Relaxed point defects in Co10GeB3 (Fm-3m)

Each is one defect in a periodic cell, named by the atoms that it adds and removes. Nearby atoms may have rearranged, and its site needn't be the most stable one. Unless it was free, the lattice is the bulk crystal's, which may come from another functional.

Cu in place of one Co atom (B24Co79CuGe8, net moment 93 μB), relaxed in r2SCAN:
112
Lattice="0 0 -10.333 10.333 0 0 0 -10.333 0" pbc="T T T"
B 5.166 -8.068 -10.331
B 2.259 -5.176 -10.33
B 8.074 -5.176 -10.33
Co 1.734 -1.731 -10.325
Co 8.599 -1.731 -10.325
Co 3.932 -9.096 -9.096
Co 6.401 -9.096 -9.096
Co 1.236 -6.404 -9.101
Co 9.097 -6.404 -9.101
Co 1.236 -3.931 -9.097
Co 9.097 -3.931 -9.097
Co 3.928 -1.242 -9.092
Co 6.405 -1.242 -9.092
Cu 0 -8.574 -8.574
Co 5.166 -6.895 -8.605
Co 3.443 -5.162 -8.61
Co 6.89 -5.162 -8.61
Co 5.166 -3.439 -8.608
Co 0 -1.745 -8.593
Co 1.746 -0.013 -8.611
Co 8.587 -0.013 -8.611
B 5.166 -10.331 -8.068
B 0 -5.179 -8.075
Ge 2.571 -2.579 -7.759
Ge 7.762 -2.579 -7.759
Ge 2.587 -7.749 -7.749
Ge 7.746 -7.749 -7.749
B 5.166 -5.168 -7.431
B 0 -0.018 -7.443
Co 5.166 -8.605 -6.895
Co 1.745 -5.16 -6.9
Co 8.588 -5.16 -6.9
Co 0 -3.457 -6.883
Co 5.166 -1.724 -6.893
Co 3.439 -0.002 -6.898
Co 6.894 -0.002 -6.898
Co 0 -6.813 -6.813
Co 1.236 -9.101 -6.404
Co 9.097 -9.101 -6.404
Co 3.93 -6.402 -6.402
Co 6.403 -6.402 -6.402
Co 3.927 -3.92 -6.408
Co 6.406 -3.92 -6.408
Co 1.239 -1.243 -6.406
Co 9.094 -1.243 -6.406
B 2.259 -10.33 -5.176
B 8.074 -10.33 -5.176
Co 3.443 -8.61 -5.162
Co 6.89 -8.61 -5.162
B 0 -8.075 -5.179
B 5.166 -7.431 -5.168
Co 1.745 -6.9 -5.16
Co 8.588 -6.9 -5.16
B 2.908 -5.166 -5.166
B 7.425 -5.166 -5.166
Co 1.733 -3.437 -5.163
Co 8.6 -3.437 -5.163
B 5.166 -2.902 -5.165
B 0 -2.265 -5.169
Co 3.439 -1.723 -5.163
Co 6.894 -1.723 -5.163
Co 1.236 -9.097 -3.931
Co 9.097 -9.097 -3.931
Co 3.927 -6.408 -3.92
Co 6.406 -6.408 -3.92
Co 3.924 -3.92 -3.92
Co 6.409 -3.92 -3.92
Co 1.237 -1.238 -3.932
Co 9.096 -1.238 -3.932
Co 0 -6.883 -3.457
Co 5.166 -8.608 -3.439
Co 1.733 -5.163 -3.437
Co 8.6 -5.163 -3.437
Co 0 -3.445 -3.445
Co 5.166 -1.725 -3.44
Co 3.435 -0.005 -3.442
Co 6.897 -0.005 -3.442
B 5.166 -5.165 -2.902
B 0 -0.003 -2.877
Ge 2.571 -7.759 -2.579
Ge 7.762 -7.759 -2.579
Ge 2.566 -2.572 -2.572
Ge 7.767 -2.572 -2.572
B 0 -5.169 -2.265
B 5.166 0 -2.262
Co 1.734 -10.325 -1.731
Co 8.599 -10.325 -1.731
Co 0 -8.593 -1.745
Co 5.166 -6.893 -1.724
Co 3.439 -5.163 -1.723
Co 6.894 -5.163 -1.723
Co 5.166 -3.44 -1.725
Co 0 -1.737 -1.737
Co 3.928 -9.092 -1.242
Co 6.405 -9.092 -1.242
Co 1.239 -6.406 -1.243
Co 9.094 -6.406 -1.243
Co 1.237 -3.932 -1.238
Co 9.096 -3.932 -1.238
Co 3.93 -1.241 -1.241
Co 6.403 -1.241 -1.241
Co 1.746 -8.611 -0.013
Co 8.587 -8.611 -0.013
B 0 -7.443 -0.018
Co 3.439 -6.898 -0.002
Co 6.894 -6.898 -0.002
Co 3.435 -3.442 -0.005
Co 6.897 -3.442 -0.005
B 0 -2.877 -0.003
B 5.166 -2.262 0
B 2.897 -0.008 -0.008
B 7.436 -0.008 -0.008

Cu in place of one Ge atom (B24Co80CuGe7, net moment 98.2 μB), relaxed in r2SCAN:
112
Lattice="0 0 -10.333 10.333 0 0 0 -10.333 0" pbc="T T T"
Co 1.744 -8.591 -10.297
Co 8.601 -8.603 -10.318
Co 3.429 -6.905 -10.3
Co 6.902 -6.893 -10.318
Co 3.441 -3.431 -10.319
Co 6.898 -3.436 -10.328
Co 1.73 -1.733 -10.318
Co 8.606 -1.727 -10.327
Co 3.954 -9.118 -9.119
Co 6.402 -9.093 -9.094
Co 1.216 -6.38 -9.119
Co 9.102 -6.403 -9.095
Co 1.24 -3.932 -9.094
Co 9.095 -3.926 -9.096
Co 3.931 -1.233 -9.094
Co 6.408 -1.238 -9.096
Co 1.743 -10.298 -8.591
Co 8.601 -10.318 -8.604
Co 0.035 -8.591 -8.592
Co 5.133 -6.905 -8.591
Co 3.429 -5.199 -8.592
Co 6.903 -5.179 -8.604
Co 5.155 -3.431 -8.604
Co 0.015 -1.733 -8.604
B 10.308 -5.137 -8.047
B 5.197 -0.027 -8.047
Cu 2.585 -7.749 -7.749
Ge 7.753 -7.749 -7.749
Ge 2.585 -2.582 -7.749
Ge 7.751 -2.582 -7.75
B 5.198 -5.137 -7.451
B 10.307 -0.027 -7.45
Co 3.429 -10.299 -6.906
Co 6.902 -10.318 -6.894
Co 5.133 -8.591 -6.906
Co 0.035 -6.905 -6.906
Co 1.743 -5.2 -6.906
Co 8.601 -5.179 -6.894
Co 0.016 -3.432 -6.894
Co 5.155 -1.733 -6.894
Co 1.216 -9.118 -6.38
Co 9.102 -9.094 -6.403
Co 3.956 -6.378 -6.379
Co 6.403 -6.403 -6.404
Co 3.931 -3.931 -6.403
Co 6.409 -3.925 -6.402
Co 1.24 -1.232 -6.403
Co 9.095 -1.239 -6.402
Co 3.429 -8.591 -5.199
Co 6.903 -8.604 -5.18
Co 1.743 -6.906 -5.2
Co 8.602 -6.894 -5.179
B 7.443 -5.16 -5.16
Co 1.73 -3.432 -5.18
Co 8.607 -3.437 -5.171
B 5.174 -2.89 -5.16
B 10.33 -2.273 -5.16
Co 3.44 -1.732 -5.179
Co 6.898 -1.727 -5.171
B 8.061 -0.004 -5.16
B 10.308 -8.047 -5.138
B 5.197 -7.451 -5.137
B 2.883 -5.137 -5.137
B 2.287 -0.026 -5.138
Co 1.24 -9.094 -3.932
Co 9.095 -9.095 -3.926
Co 3.931 -6.403 -3.932
Co 6.409 -6.402 -3.926
Co 3.932 -3.925 -3.926
Co 6.407 -3.927 -3.928
Co 1.239 -1.239 -3.926
Co 9.097 -1.237 -3.927
Co 3.44 -10.319 -3.432
Co 6.898 -10.327 -3.437
Co 5.155 -8.604 -3.432
Co 0.015 -6.893 -3.432
Co 1.73 -5.179 -3.432
Co 8.607 -5.17 -3.437
Co 0.006 -3.436 -3.437
Co 5.164 -1.728 -3.437
B 5.174 -5.16 -2.891
B 10.33 -0.004 -2.892
Ge 2.585 -7.749 -2.583
Ge 7.751 -7.749 -2.582
Ge 2.586 -2.582 -2.582
Ge 7.751 -2.582 -2.582
B 10.33 -5.16 -2.274
B 5.174 -0.004 -2.274
Co 1.73 -10.317 -1.733
Co 8.607 -10.327 -1.728
Co 0.016 -8.604 -1.733
Co 5.155 -6.894 -1.733
Co 3.44 -5.179 -1.733
Co 6.898 -5.17 -1.728
Co 5.164 -3.436 -1.728
Co 0.007 -1.727 -1.728
Co 3.931 -9.094 -1.233
Co 6.408 -9.095 -1.239
Co 1.24 -6.403 -1.233
Co 9.095 -6.401 -1.239
Co 1.239 -3.925 -1.239
Co 9.097 -3.927 -1.238
Co 3.933 -1.239 -1.239
Co 6.407 -1.237 -1.237
B 5.197 -8.047 -0.027
B 10.307 -7.45 -0.028
B 8.06 -5.16 -0.005
B 2.287 -5.137 -0.027
B 10.33 -2.891 -0.004
B 5.174 -2.274 -0.005
B 2.884 -0.027 -0.028
B 7.443 -0.004 -0.004

Cu in place of one B atom (B23Co80CuGe8, net moment 96.4 μB), relaxed in r2SCAN:
112
Lattice="0 0 -10.333 10.333 0 0 0 -10.333 0" pbc="T T T"
Co 6.395 -9.096 -9.096
Co 1.212 -6.388 -9.113
Co 9.086 -6.398 -9.091
Co 1.212 -3.945 -9.113
Co 9.086 -3.935 -9.091
Co 6.395 -1.237 -9.096
Co 3.942 -8.893 -8.893
Co 3.942 -1.44 -8.893
Co 0.007 -8.606 -8.606
Co 5.207 -6.857 -8.609
Co 3.44 -5.166 -8.606
Co 6.926 -5.166 -8.591
Co 5.207 -3.476 -8.609
Co 0.007 -1.727 -8.606
Co 8.59 0 -8.602
Co 1.707 0 -8.544
B 5.18 0 -8.066
B 10.327 -5.166 -8.026
Ge 7.76 -7.755 -7.755
Ge 7.76 -2.578 -7.755
Ge 2.453 -7.636 -7.636
Ge 2.453 -2.697 -7.636
B 5.17 -5.166 -7.415
B 10.285 0 -7.426
Co 5.207 -8.609 -6.857
Co 10.328 -6.913 -6.913
Co 1.747 -5.166 -6.911
Co 8.606 -5.166 -6.892
Co 10.328 -3.42 -6.913
Co 5.207 -1.724 -6.857
Co 3.456 0 -6.883
Co 6.903 0 -6.885
Co 1.212 -9.113 -6.388
Co 9.086 -9.091 -6.398
Co 3.95 -6.395 -6.395
Co 6.42 -6.406 -6.406
Co 3.95 -3.938 -6.395
Co 6.42 -3.927 -6.406
Co 1.212 -1.22 -6.388
Co 9.086 -1.242 -6.398
Co 3.44 -8.606 -5.166
Co 6.926 -8.591 -5.166
B 10.327 -8.026 -5.166
B 5.17 -7.415 -5.166
Co 1.747 -6.911 -5.166
Co 8.606 -6.892 -5.166
B 2.881 -5.166 -5.166
B 7.462 -5.166 -5.166
Co 1.747 -3.422 -5.166
Co 8.606 -3.441 -5.166
B 5.17 -2.918 -5.166
B 10.327 -2.307 -5.166
Co 3.44 -1.727 -5.166
Co 6.926 -1.742 -5.166
B 2.264 0 -5.166
B 8.072 0 -5.166
Co 1.212 -9.113 -3.945
Co 9.086 -9.091 -3.935
Co 3.95 -6.395 -3.938
Co 6.42 -6.406 -3.927
Co 3.95 -3.938 -3.938
Co 6.42 -3.927 -3.927
Co 1.212 -1.22 -3.945
Co 9.086 -1.242 -3.935
Co 5.207 -8.609 -3.476
Co 5.207 -1.724 -3.476
Co 3.456 0 -3.45
Co 10.328 -6.913 -3.42
Co 1.747 -5.166 -3.422
Co 8.606 -5.166 -3.441
Co 10.328 -3.42 -3.42
Co 6.903 0 -3.448
B 5.17 -5.166 -2.918
B 10.285 0 -2.907
Ge 2.453 -7.636 -2.697
Ge 2.453 -2.697 -2.697
Ge 7.76 -7.755 -2.578
Ge 7.76 -2.578 -2.578
B 10.327 -5.166 -2.307
B 5.18 0 -2.267
Co 1.707 0 -1.789
Co 0.007 -8.606 -1.727
Co 5.207 -6.857 -1.724
Co 3.44 -5.166 -1.727
Co 6.926 -5.166 -1.742
Co 5.207 -3.476 -1.724
Co 0.007 -1.727 -1.727
Co 8.59 0 -1.731
Co 3.942 -8.893 -1.44
Co 3.942 -1.44 -1.44
Co 6.395 -9.096 -1.237
Co 1.212 -6.388 -1.22
Co 9.086 -6.398 -1.242
Co 1.212 -3.945 -1.22
Co 9.086 -3.935 -1.242
Co 6.395 -1.237 -1.237
Co 8.59 -8.602 0
Co 1.707 -8.544 0
B 5.18 -8.066 0
B 10.285 -7.426 0
Co 3.456 -6.883 0
Co 6.903 -6.885 0
B 2.264 -5.166 0
B 8.072 -5.166 0
Co 3.456 -3.45 0
Co 6.903 -3.448 0
B 10.285 -2.907 0
B 5.18 -2.267 0
Co 1.707 -1.789 0
Co 8.59 -1.731 0
Cu 3.117 0 0
B 7.436 0 0

Al in place of one Co atom (AlB24Co79Ge8, net moment 91.1 μB), relaxed in r2SCAN:
112
Lattice="0 0 -10.333 10.333 0 0 0 -10.333 0" pbc="T T T"
B 2.889 -10.319 -10.32
B 7.45 -10.319 -10.32
B 5.169 -8.041 -10.33
Co 3.433 -6.901 -10.33
Co 6.904 -6.901 -10.33
B 2.29 -5.165 -10.33
B 8.047 -5.166 -10.33
Co 3.433 -3.427 -10.331
Co 6.904 -3.427 -10.331
B 0.003 -2.909 -10.322
Co 3.936 -9.103 -9.103
Co 6.402 -9.103 -9.103
Co 1.242 -6.415 -9.1
Co 9.096 -6.416 -9.1
Co 1.245 -3.928 -9.087
Co 9.092 -3.928 -9.087
Co 3.934 -1.233 -9.095
Co 6.405 -1.234 -9.094
Al 0.003 -8.559 -8.56
Co 5.168 -6.905 -8.594
Co 3.437 -5.162 -8.598
Co 6.9 -5.162 -8.598
Co 5.168 -3.427 -8.599
Co 0.002 -1.747 -8.594
Co 1.742 -0.053 -8.592
Co 8.597 -0.051 -8.593
B 0.002 -5.181 -8.085
B 5.169 -10.329 -8.041
Ge 2.64 -7.747 -7.748
Ge 7.698 -7.747 -7.748
Ge 2.604 -2.579 -7.746
Ge 7.734 -2.58 -7.744
B 5.169 -5.163 -7.457
B 0.003 -0.057 -7.392
Co 3.433 -10.329 -6.901
Co 6.904 -10.329 -6.902
Co 5.168 -8.593 -6.905
Co 1.745 -5.174 -6.896
Co 8.592 -5.175 -6.897
Co 0.002 -3.462 -6.876
Co 5.169 -1.732 -6.9
Co 0.002 -6.832 -6.833
Co 1.241 -9.1 -6.416
Co 9.096 -9.1 -6.416
Co 3.939 -6.393 -6.394
Co 6.398 -6.394 -6.394
Co 3.937 -3.924 -6.401
Co 6.4 -3.925 -6.401
Co 1.25 -1.251 -6.386
Co 9.088 -1.25 -6.387
B 2.29 -10.33 -5.166
B 8.047 -10.329 -5.166
Co 3.437 -8.597 -5.162
Co 6.9 -8.598 -5.163
B 0.002 -8.085 -5.182
B 5.169 -7.456 -5.164
Co 1.745 -6.896 -5.174
Co 8.592 -6.897 -5.175
B 2.917 -5.159 -5.159
B 7.42 -5.159 -5.159
Co 1.734 -3.442 -5.175
Co 8.603 -3.442 -5.176
B 5.169 -2.877 -5.165
B 0.002 -2.269 -5.152
Co 3.437 -1.734 -5.155
Co 6.9 -1.734 -5.156
Co 1.245 -9.087 -3.929
Co 9.092 -9.087 -3.929
Co 3.937 -6.401 -3.925
Co 6.4 -6.401 -3.925
Co 3.936 -3.928 -3.928
Co 6.402 -3.928 -3.928
Co 1.243 -1.239 -3.919
Co 9.094 -1.238 -3.919
Co 0.002 -6.876 -3.463
Co 3.433 -10.33 -3.427
Co 6.904 -10.33 -3.428
Co 5.168 -8.599 -3.428
Co 1.734 -5.175 -3.442
Co 8.603 -5.175 -3.442
Co 0.002 -3.441 -3.441
Co 5.169 -1.732 -3.427
B 0.003 -10.321 -2.91
B 5.169 -5.165 -2.877
Ge 2.603 -7.746 -2.58
Ge 7.734 -7.744 -2.58
Ge 2.604 -2.585 -2.585
Ge 7.732 -2.584 -2.585
B 5.169 -10.332 -2.281
B 0.002 -5.152 -2.269
Co 0.002 -8.593 -1.748
Co 5.169 -6.9 -1.733
Co 3.437 -5.155 -1.734
Co 6.9 -5.155 -1.734
Co 5.169 -3.427 -1.732
Co 10.331 -1.729 -1.73
Co 1.729 -0.017 -1.725
Co 8.609 -0.014 -1.725
Co 1.25 -6.386 -1.251
Co 9.088 -6.386 -1.251
Co 3.934 -9.094 -1.234
Co 6.405 -9.094 -1.234
Co 1.243 -3.918 -1.239
Co 9.094 -3.918 -1.239
Co 3.931 -1.233 -1.234
Co 6.407 -1.233 -1.233
Co 1.742 -8.592 -0.053
Co 8.597 -8.592 -0.051
B 0.003 -7.392 -0.058
B 5.169 -2.281 0.001
Co 1.729 -1.724 -0.017
Co 8.609 -1.724 -0.013

Al in place of one Ge atom (AlB24Co80Ge7, net moment 96 μB), relaxed in r2SCAN:
112
Lattice="0 0 -10.333 10.333 0 0 0 -10.333 0" pbc="T T T"
Co 1.736 -8.597 -10.307
Co 8.604 -8.604 -10.326
Co 3.431 -6.902 -10.307
Co 6.895 -6.896 -10.326
Co 3.437 -3.438 -10.326
Co 6.894 -3.439 -10.328
Co 1.729 -1.729 -10.326
Co 8.605 -1.728 -10.328
Co 3.954 -9.12 -9.12
Co 6.411 -9.093 -9.093
Co 1.213 -6.379 -9.12
Co 9.088 -6.406 -9.093
Co 1.24 -3.922 -9.093
Co 9.094 -3.927 -9.095
Co 3.927 -1.245 -9.093
Co 6.406 -1.239 -9.095
Co 1.736 -10.307 -8.597
Co 8.604 -10.326 -8.604
Co 0.026 -8.597 -8.597
Co 5.14 -6.902 -8.597
Co 3.431 -5.193 -8.597
Co 6.895 -5.173 -8.604
Co 5.16 -3.438 -8.604
Co 0.007 -1.729 -8.604
B 10.326 -5.159 -8.065
B 5.174 -0.007 -8.065
Al 2.583 -7.75 -7.75
Ge 7.75 -7.75 -7.75
Ge 2.583 -2.583 -7.75
Ge 7.75 -2.583 -7.75
B 5.174 -5.159 -7.435
B 10.326 -0.007 -7.435
Co 3.431 -10.307 -6.902
Co 6.895 -10.326 -6.896
Co 5.14 -8.597 -6.902
Co 0.026 -6.902 -6.902
Co 1.736 -5.193 -6.902
Co 8.604 -5.173 -6.896
Co 0.007 -3.438 -6.896
Co 5.16 -1.729 -6.896
Co 1.213 -9.12 -6.379
Co 9.088 -9.093 -6.406
Co 3.954 -6.379 -6.379
Co 6.411 -6.406 -6.406
Co 3.927 -3.922 -6.406
Co 6.406 -3.927 -6.404
Co 1.24 -1.245 -6.406
Co 9.094 -1.239 -6.404
Co 3.431 -8.597 -5.193
Co 6.895 -8.604 -5.173
B 10.326 -8.065 -5.159
B 5.174 -7.435 -5.159
Co 1.736 -6.902 -5.193
Co 8.604 -6.896 -5.173
B 2.898 -5.159 -5.159
B 7.438 -5.164 -5.164
Co 1.729 -3.438 -5.173
Co 8.605 -3.439 -5.171
B 5.169 -2.895 -5.164
B 10.331 -2.271 -5.164
Co 3.437 -1.729 -5.173
Co 6.894 -1.728 -5.171
B 2.268 -0.007 -5.159
B 8.062 -0.002 -5.164
Co 1.24 -9.093 -3.922
Co 9.094 -9.095 -3.927
Co 3.927 -6.406 -3.922
Co 6.406 -6.404 -3.927
Co 3.929 -3.927 -3.927
Co 6.405 -3.928 -3.928
Co 1.238 -1.239 -3.927
Co 9.094 -1.239 -3.928
Co 3.437 -10.326 -3.438
Co 6.894 -10.328 -3.439
Co 5.16 -8.604 -3.438
Co 0.007 -6.896 -3.438
Co 1.729 -5.173 -3.438
Co 8.605 -5.171 -3.439
Co 0.005 -3.439 -3.439
Co 5.162 -1.728 -3.439
B 5.169 -5.164 -2.895
B 10.331 -0.002 -2.895
Ge 2.583 -7.75 -2.583
Ge 7.75 -7.75 -2.583
Ge 2.583 -2.583 -2.583
Ge 7.75 -2.583 -2.583
B 10.331 -5.164 -2.271
B 5.169 -0.002 -2.271
Co 1.729 -10.326 -1.729
Co 8.605 -10.328 -1.728
Co 0.007 -8.604 -1.729
Co 5.16 -6.896 -1.729
Co 3.437 -5.173 -1.729
Co 6.894 -5.171 -1.728
Co 5.162 -3.439 -1.728
Co 0.005 -1.728 -1.728
Co 3.927 -9.093 -1.245
Co 6.406 -9.095 -1.239
Co 1.24 -6.406 -1.245
Co 9.094 -6.404 -1.239
Co 1.238 -3.927 -1.239
Co 9.094 -3.928 -1.239
Co 3.929 -1.239 -1.239
Co 6.405 -1.239 -1.239
B 5.174 -8.065 -0.007
B 10.326 -7.435 -0.007
B 2.268 -5.159 -0.007
B 8.062 -5.164 -0.002
B 10.331 -2.895 -0.002
B 5.169 -2.271 -0.002
B 2.898 -0.007 -0.007
B 7.438 -0.002 -0.002

Al in place of one B atom (AlB23Co80Ge8, net moment 94.5 μB), relaxed in r2SCAN:
112
Lattice="0 0 -10.333 10.333 0 0 0 -10.333 0" pbc="T T T"
Co 6.419 -9.093 -9.093
Co 1.214 -6.382 -9.102
Co 9.086 -6.397 -9.092
Co 1.214 -3.95 -9.102
Co 9.086 -3.936 -9.092
Co 6.419 -1.24 -9.093
Co 3.965 -8.932 -8.932
Co 3.965 -1.401 -8.932
Co 0.011 -8.589 -8.589
Co 5.208 -6.86 -8.609
Co 3.439 -5.166 -8.607
Co 6.914 -5.166 -8.595
Co 5.208 -3.473 -8.609
Co 0.011 -1.744 -8.589
Co 8.602 0 -8.6
Co 1.67 0 -8.508
B 5.181 0 -8.075
B 10.321 -5.166 -8.024
Ge 2.477 -7.678 -7.678
Ge 7.768 -7.749 -7.749
Ge 2.477 -2.655 -7.678
Ge 7.768 -2.584 -7.749
B 5.163 -5.166 -7.414
B 10.294 0 -7.421
Co 5.208 -8.609 -6.86
Co 10.327 -6.901 -6.901
Co 1.747 -5.166 -6.909
Co 8.595 -5.166 -6.895
Co 10.327 -3.431 -6.901
Co 5.208 -1.723 -6.86
Co 3.454 0 -6.877
Co 6.905 0 -6.891
Co 1.214 -9.102 -6.382
Co 9.086 -9.092 -6.397
Co 3.938 -6.401 -6.401
Co 6.413 -6.406 -6.406
Co 3.938 -3.932 -6.401
Co 6.413 -3.927 -6.406
Co 1.214 -1.231 -6.382
Co 9.086 -1.241 -6.397
Co 3.439 -8.607 -5.166
Co 6.914 -8.595 -5.166
B 10.321 -8.024 -5.166
B 5.163 -7.414 -5.166
Co 1.747 -6.909 -5.166
Co 8.595 -6.895 -5.166
B 2.882 -5.166 -5.166
B 7.459 -5.166 -5.166
Co 1.747 -3.424 -5.166
Co 8.595 -3.438 -5.166
B 5.163 -2.919 -5.166
B 10.321 -2.309 -5.166
Co 3.439 -1.726 -5.166
Co 6.914 -1.738 -5.166
B 2.262 0 -5.166
B 8.071 0 -5.166
Co 1.214 -9.102 -3.95
Co 1.214 -1.231 -3.95
Co 9.086 -9.092 -3.936
Co 3.938 -6.401 -3.932
Co 6.413 -6.406 -3.927
Co 3.938 -3.932 -3.932
Co 6.413 -3.927 -3.927
Co 9.086 -1.241 -3.936
Co 5.208 -8.609 -3.473
Co 5.208 -1.723 -3.473
Co 3.454 0 -3.456
Co 10.327 -6.901 -3.431
Co 1.747 -5.166 -3.424
Co 8.595 -5.166 -3.438
Co 10.327 -3.431 -3.431
Co 6.905 0 -3.442
B 5.163 -5.166 -2.919
B 10.294 0 -2.912
Ge 2.477 -7.678 -2.655
Ge 2.477 -2.655 -2.655
Ge 7.768 -7.749 -2.584
Ge 7.768 -2.584 -2.584
B 10.321 -5.166 -2.309
B 5.181 0 -2.258
Co 1.67 0 -1.825
Co 0.011 -8.589 -1.744
Co 5.208 -6.86 -1.723
Co 3.439 -5.166 -1.726
Co 6.914 -5.166 -1.738
Co 5.208 -3.473 -1.723
Co 0.011 -1.744 -1.744
Co 8.602 0 -1.733
Co 3.965 -8.932 -1.401
Co 3.965 -1.401 -1.401
Co 6.419 -9.093 -1.24
Co 1.214 -6.382 -1.231
Co 9.086 -6.397 -1.241
Co 1.214 -3.95 -1.231
Co 9.086 -3.936 -1.241
Co 6.419 -1.24 -1.24
Co 8.602 -8.6 0
Co 1.67 -8.508 0
B 5.181 -8.075 0
B 10.294 -7.421 0
Co 3.454 -6.877 0
Co 6.905 -6.891 0
B 2.262 -5.166 0
B 8.071 -5.166 0
Co 3.454 -3.456 0
Co 6.905 -3.442 0
B 10.294 -2.912 0
B 5.181 -2.258 0
Co 1.67 -1.825 0
Co 8.602 -1.733 0
Al 3.026 0 0
B 7.457 0 0

Li in place of one Co atom (B24Co79Ge8Li, net moment 92.9 μB), relaxed in r2SCAN:
112
Lattice="0 0 -10.333 10.333 0 0 0 -10.333 0" pbc="T T T"
B 2.91 -10.324 -10.324
B 7.423 -10.324 -10.324
Co 3.436 -6.897 -10.327
Co 6.897 -6.897 -10.327
B 0 -2.9 -10.321
Co 3.924 -9.092 -9.092
Co 6.409 -9.092 -9.092
Co 1.233 -6.386 -9.126
Co 9.1 -6.386 -9.126
Co 1.243 -3.91 -9.087
Co 9.09 -3.91 -9.087
Co 3.933 -1.236 -9.095
Co 6.4 -1.236 -9.095
Li 0 -8.561 -8.561
Co 5.166 -6.899 -8.605
Co 3.441 -5.161 -8.605
Co 6.892 -5.161 -8.605
Co 5.166 -3.429 -8.599
Co 0 -1.713 -8.58
Co 1.747 -0.069 -8.585
Co 8.586 -0.069 -8.585
B 0 -5.182 -8.088
B 5.166 -0.004 -8.05
Ge 2.541 -7.759 -7.759
Ge 7.792 -7.759 -7.759
Ge 2.615 -2.587 -7.739
Ge 7.718 -2.587 -7.739
B 5.166 -5.166 -7.452
B 0 -0.02 -7.366
Co 3.436 -10.327 -6.897
Co 6.897 -10.327 -6.897
Co 5.166 -8.605 -6.899
Co 1.74 -5.177 -6.905
Co 8.593 -5.177 -6.905
Co 0 -3.453 -6.886
Co 5.166 -1.737 -6.897
Co 0 -6.832 -6.832
Co 1.233 -9.126 -6.386
Co 9.1 -9.126 -6.386
Co 3.923 -6.423 -6.423
Co 6.41 -6.423 -6.423
Co 3.937 -3.941 -6.401
Co 6.396 -3.941 -6.401
Co 1.248 -1.259 -6.389
Co 9.085 -1.259 -6.389
Co 3.441 -8.605 -5.161
Co 6.892 -8.605 -5.161
B 0 -8.088 -5.182
B 5.166 -7.452 -5.166
Co 1.74 -6.905 -5.177
Co 8.593 -6.905 -5.177
B 2.91 -5.17 -5.17
B 7.423 -5.17 -5.17
Co 1.73 -3.447 -5.176
Co 8.603 -3.447 -5.176
B 5.166 -2.885 -5.166
Co 3.434 -1.741 -5.161
Co 6.899 -1.741 -5.161
B 2.289 -0.003 -5.157
B 8.044 -0.003 -5.157
B 0 -2.272 -5.149
Co 1.243 -9.087 -3.91
Co 9.09 -9.087 -3.91
Co 3.937 -6.401 -3.941
Co 6.396 -6.401 -3.941
Co 3.932 -3.935 -3.935
Co 6.401 -3.935 -3.935
Co 1.241 -1.239 -3.916
Co 9.092 -1.239 -3.916
Co 0 -6.886 -3.453
Co 5.166 -8.599 -3.429
Co 1.73 -5.176 -3.447
Co 8.603 -5.176 -3.447
Co 0 -3.441 -3.441
Co 5.166 -1.738 -3.43
Co 3.429 0 -3.423
Co 6.904 0 -3.423
B 0 -10.321 -2.9
B 5.166 -5.166 -2.885
Ge 2.615 -7.739 -2.587
Ge 7.718 -7.739 -2.587
Ge 2.609 -2.59 -2.59
Ge 7.724 -2.59 -2.59
B 0 -5.149 -2.272
B 5.166 -0.005 -2.286
Co 0 -8.58 -1.713
Co 5.166 -6.897 -1.737
Co 3.434 -5.161 -1.741
Co 6.899 -5.161 -1.741
Co 5.166 -3.43 -1.738
Co 0 -1.73 -1.73
Co 1.725 -0.013 -1.716
Co 8.608 -0.013 -1.716
Co 1.248 -6.389 -1.259
Co 9.085 -6.389 -1.259
Co 3.933 -9.095 -1.236
Co 6.4 -9.095 -1.236
Co 1.241 -3.916 -1.239
Co 9.092 -3.916 -1.239
Co 3.93 -1.236 -1.236
Co 6.403 -1.236 -1.236
Co 1.747 -8.585 -0.069
Co 8.586 -8.585 -0.069
B 5.166 -8.05 -0.004
B 0 -7.366 -0.02
B 2.289 -5.157 -0.003
B 8.044 -5.157 -0.003
Co 3.429 -3.423 0
Co 6.904 -3.423 0
B 5.166 -2.286 -0.005
Co 1.725 -1.716 -0.013
Co 8.608 -1.716 -0.013
